Relaxed structures from a DFT study of the reaction Si-O + H2O → Si-OH + H-O of one molecule with one Si-O bond in amorphous SiOCN with 11% H (modelled as Si40O40N18C10H14)

They can include metastable forms, forms that only their symmetry keeps from distorting, and reference structures, such as a clean host or a free molecule. Many lattices were held, and may come from another functional. Learned potentials proposed many of the starting structures, and made any amorphous part.

A cell of the film with the gas or its products, at a minimum along the reaction's path (10 C, 16 H, 18 N, 41 O and 40 Si atoms), relaxed in r2SCAN+rVV10:
125
Lattice="11.6475 0.0188 0.1176 0.0186 11.5256 -0.0268 0.1177 -0.0266 11.4698" pbc="T T T"
O 2.31 11.401 0.036
O 0.171 4.242 0.273
Si 7.481 5.046 0.413
N 4.092 5.601 0.353
Si 5.159 6.922 0.608
C 9.33 5.203 0.718
O 11.419 7.203 0.691
Si 7.932 7.83 0.787
O 7.329 9.331 0.781
O 0.025 0.867 0.875
Si 10.381 3.679 0.918
H 7.368 2.766 0.982
N 6.798 6.521 1.048
H 3.635 8.713 0.997
Si 8.02 10.813 0.955
N 6.913 3.632 1.271
Si 11.165 10.888 1.289
O 1.88 5.913 1.373
Si 3.116 4.86 1.733
C 4.34 8.203 1.663
N 9.561 10.538 1.81
Si 0.634 6.744 1.92
O 4.276 3.674 2.011
H 5.062 8.969 1.965
O 7.14 0.117 2.079
N 8.97 7.722 2.136
O 1.961 3.738 2.249
O 0.598 10.416 2.261
H 2.376 2.88 2.41
Si 9.385 6.07 2.372
Si 5.749 3.391 2.522
C 10.568 3.127 2.739
H 11.271 2.288 2.753
N 1.593 7.929 2.851
Si 9.443 9.18 2.9
H 9.6 2.734 3.09
O 3.572 5.921 3.134
Si 3.298 7.67 3.061
O 5.798 1.916 3.216
C 10.985 6.101 3.216
O 8.326 5.24 3.297
Si 0.76 9.313 3.413
Si 6.412 0.418 3.504
H 4.358 5.581 3.631
O 5.872 4.553 3.727
O 5.333 10.713 3.706
N 10.805 8.878 3.904
O 8.202 9.393 3.938
Si 11.112 4.438 4.008
H 1.76 4.166 4.278
Si 7.076 5.479 4.277
O 6.677 7.064 4.291
Si 10.655 7.314 4.622
N 3.86 8.311 4.554
O 1.548 10.044 4.6
H 8.495 0.291 4.801
N 0.921 4.359 4.821
Si 7.696 8.204 4.944
Si 4.911 9.695 4.928
C 7.458 0.547 5.06
O 10.079 4.584 5.308
H 7.466 1.6 5.38
N 9.099 7.187 5.429
O 0.171 6.992 5.582
O 7.515 5.049 5.793
Si 1.065 5.659 5.929
O 2.612 6.148 5.859
C 6.534 9.258 5.964
N 3.889 10.554 6.03
Si 9.05 5.524 6.143
Si 3.318 7.58 6.077
Si 2.196 10.192 6.05
Si 7.034 11.047 6.536
O 4.711 7.25 6.802
O 1.324 11.371 6.789
N 2.281 8.674 6.94
Si 5.925 8.193 7.33
O 5.727 0.214 7.368
H 3.578 1.956 7.362
O 0.613 5.311 7.436
Si 4.506 10.714 7.65
O 8.15 11.068 7.706
N 9.498 5.26 7.772
H 2.242 3.017 7.858
C 2.797 2.107 8.12
O 6.86 7.09 8.13
Si 1.755 0.569 8.24
H 8.821 5.628 8.446
N 5.273 9.331 8.406
Si 11.023 5.046 8.556
Si 2.252 9.11 8.608
C 3.034 10.834 8.773
O 9.465 1.462 8.922
O 4.705 5.75 9.038
O 0.699 9.254 9.016
Si 8.82 11.483 9.117
N 11.53 3.54 9.301
O 9.942 10.32 9.255
Si 6.192 6.332 9.431
C 0.39 0.625 9.561
O 3.137 8.196 9.64
H 7.12 4.229 9.675
Si 10.727 2.071 9.753
Si 3.496 2.299 9.844
O 10.987 6.123 9.791
Si 11.436 10.414 9.827
Si 4.693 8.742 9.893
O 2.242 4.945 9.964
O 4.457 3.537 10.098
Si 3.866 5.044 10.243
N 7.164 5.119 10.175
O 4.416 1.056 10.371
Si 1.128 3.845 10.417
N 5.705 7.569 10.53
Si 3.653 11.17 10.465
H 6.846 11.217 10.574
C 7.848 0.078 10.765
H 7.706 1.154 10.928
N 2.062 2.452 10.852
O 4.644 10 10.943
O 9.075 7.581 10.975
Si 1.268 0.966 11.163
Si 10.339 6.528 11.218
O 10.096 2.463 11.269
O 11.449 10.024 11.394

A cell of the film after the reaction (10 C, 16 H, 18 N, 41 O and 40 Si atoms), relaxed in r2SCAN+rVV10:
125
Lattice="11.6475 0.0188 0.1176 0.0186 11.5256 -0.0268 0.1177 -0.0266 11.4698" pbc="T T T"
O 2.307 11.394 0.042
O 0.165 4.245 0.272
Si 7.484 5.053 0.416
N 4.107 5.586 0.369
H 6.731 2.86 0.564
Si 5.165 6.917 0.615
C 9.332 5.205 0.717
O 11.426 7.2 0.691
Si 7.944 7.838 0.78
O 7.34 9.337 0.763
O 0.026 0.865 0.881
Si 10.373 3.674 0.915
N 6.811 6.533 1.044
H 3.654 8.722 1.007
Si 8.027 10.818 0.961
N 6.857 3.633 1.225
Si 11.167 10.886 1.295
O 1.891 5.919 1.371
Si 3.113 4.852 1.742
C 4.349 8.197 1.673
N 9.564 10.54 1.821
Si 0.64 6.742 1.919
O 4.247 3.645 2.044
H 5.08 8.952 1.983
O 7.132 0.098 2.087
N 8.976 7.724 2.135
O 1.936 3.748 2.25
O 0.602 10.413 2.264
H 2.336 2.885 2.42
Si 9.39 6.07 2.367
Si 5.74 3.39 2.528
C 10.563 3.123 2.735
H 11.263 2.282 2.75
N 1.596 7.927 2.854
Si 9.447 9.18 2.905
H 9.593 2.734 3.083
O 3.57 5.915 3.143
Si 3.3 7.667 3.066
O 5.794 1.912 3.219
C 10.989 6.097 3.216
O 8.321 5.23 3.276
Si 0.763 9.311 3.417
Si 6.411 0.416 3.508
H 4.351 5.578 3.646
O 5.885 4.55 3.719
O 5.331 10.712 3.714
N 10.808 8.875 3.909
O 8.204 9.389 3.942
Si 11.114 4.432 4.003
H 1.761 4.162 4.282
Si 7.085 5.478 4.273
O 6.681 7.06 4.29
Si 10.659 7.309 4.621
N 3.861 8.308 4.559
O 1.549 10.042 4.606
H 8.495 0.291 4.803
N 0.921 4.353 4.824
Si 7.698 8.201 4.946
Si 4.912 9.692 4.933
C 7.458 0.545 5.065
O 10.079 4.577 5.304
H 7.467 1.597 5.385
N 9.101 7.181 5.425
O 0.171 6.986 5.584
O 7.521 5.043 5.788
Si 1.068 5.655 5.928
O 2.615 6.145 5.854
C 6.536 9.253 5.969
N 3.89 10.549 6.037
Si 9.056 5.52 6.141
Si 3.318 7.577 6.081
Si 2.198 10.189 6.055
Si 7.034 11.044 6.542
O 4.71 7.246 6.809
O 1.33 11.37 6.794
N 2.281 8.67 6.944
Si 5.926 8.189 7.334
O 5.726 0.211 7.373
H 3.592 1.952 7.378
O 0.627 5.31 7.439
Si 4.509 10.709 7.656
O 8.145 11.066 7.718
N 9.508 5.267 7.77
H 2.256 3.015 7.869
C 2.808 2.104 8.133
O 6.86 7.083 8.131
Si 1.761 0.566 8.247
H 8.851 5.678 8.438
N 5.278 9.326 8.412
Si 11.035 5.044 8.556
Si 2.253 9.105 8.611
C 3.037 10.829 8.779
O 9.48 1.462 8.907
O 4.712 5.729 9.046
O 0.701 9.25 9.022
Si 8.827 11.487 9.12
N 11.544 3.537 9.297
O 9.946 10.32 9.255
Si 6.195 6.325 9.434
C 0.396 0.621 9.565
H 7.231 4.259 9.633
O 3.138 8.19 9.642
Si 10.738 2.069 9.746
O 10.993 6.119 9.791
Si 11.439 10.411 9.831
Si 3.5 2.292 9.859
Si 4.694 8.735 9.897
O 2.255 4.934 9.976
O 4.468 3.522 10.126
N 7.184 5.124 10.175
Si 3.877 5.032 10.259
O 4.418 1.047 10.389
Si 1.132 3.841 10.424
N 5.702 7.559 10.531
Si 3.653 11.16 10.473
H 6.847 11.362 10.61
C 7.886 0.117 10.787
N 2.063 2.447 10.863
O 4.643 9.99 10.95
H 7.872 1.197 10.98
O 9.091 7.586 10.971
Si 1.268 0.961 11.169
Si 10.346 6.526 11.218
O 10.109 2.461 11.258
O 11.447 10.024 11.398
